Relaxed point defects in Li4TaNb3O12 (R3)

Each is one defect in a periodic cell, named by the atoms that it adds and removes. Nearby atoms may have rearranged, and its site needn't be the most stable one. Unless it was free, the lattice is the bulk crystal's, which may come from another functional.

One O vacancy (Li16Nb12O47Ta4), relaxed in HSE06:
79
Lattice="10.2666 0 0 -5.1333 8.8912 0 20.5333 -11.8549 9.2163" pbc="T T T"
Li -0.001 0.015 0.004
Li -2.549 4.456 0.014
Ta -2.567 7.383 0.641
Ta 0 2.972 0.664
Ta 5.127 2.969 0.657
Ta 2.565 7.409 0.664
O 6.055 -1.273 1.542
O 11.195 -1.276 1.538
O 8.725 -0.164 1.536
O 5.771 1.444 1.537
O 3.576 -0.155 1.552
O 10.908 1.437 1.556
O 3.484 3.179 1.561
O 8.622 3.178 1.562
O 1.01 4.285 1.557
O 6.135 4.288 1.554
O 3.211 5.888 1.566
O 8.349 5.884 1.559
Li 2.552 1.486 2.248
Li 7.694 1.466 2.217
Li -0.001 5.92 2.27
Li 5.146 5.938 2.283
Nb 5.077 -0.006 2.932
Nb 10.278 0.009 2.978
Nb 2.577 4.443 2.975
Nb 7.687 4.429 2.996
O 6.8 0.201 3.77
O 9.335 -4.229 3.869
O 14.461 -4.242 3.888
O 16.955 -3.151 3.865
O 11.823 -3.125 3.862
O 9.634 -1.522 3.855
O 14.767 -1.523 3.854
O 11.927 0.214 3.859
O 9.29 1.304 3.873
O 14.431 1.315 3.869
O 7.07 2.943 3.9
O 12.207 2.918 3.867
Li 7.701 -1.574 4.534
Li 10.282 2.95 4.539
Li 12.839 -1.483 4.551
Li 5.137 2.985 4.581
Nb 7.613 1.294 5.198
Nb 15.394 -2.97 5.288
Nb 10.271 -2.944 5.281
Nb 12.824 1.492 5.285
O 16.349 -7.189 6.19
O 21.507 -7.157 6.202
O 18.998 -6.096 6.154
O 15.983 -4.491 6.173
O 21.174 -4.46 6.178
O 18.891 -2.757 6.158
O 13.753 -2.724 6.17
O 11.267 -1.634 6.168
O 16.416 -1.64 6.15
O 18.671 -0.062 6.198
O 13.477 -0.032 6.171
Li 17.958 -4.463 6.845
Li 10.267 0.018 6.84
Li 23.01 -4.273 6.948
Li 15.404 0.001 6.874
Nb 15.412 -5.939 7.648
Nb 20.537 -5.912 7.586
Nb 17.97 -1.488 7.585
Nb 12.835 -1.444 7.58
O 17.136 -5.694 8.424
O 24.601 -4.618 8.404
O 24.734 -10.165 8.483
O 19.601 -10.138 8.473
O 22.088 -9.069 8.467
O 27.216 -9.034 8.463
O 24.976 -7.462 8.455
O 19.912 -7.44 8.477
O 22.18 -5.699 8.47
O 19.561 -4.589 8.473
O 17.332 -3.006 8.466
O 22.472 -2.982 8.463
Li 23.077 -7.416 9.21
Li 20.54 -2.948 9.187
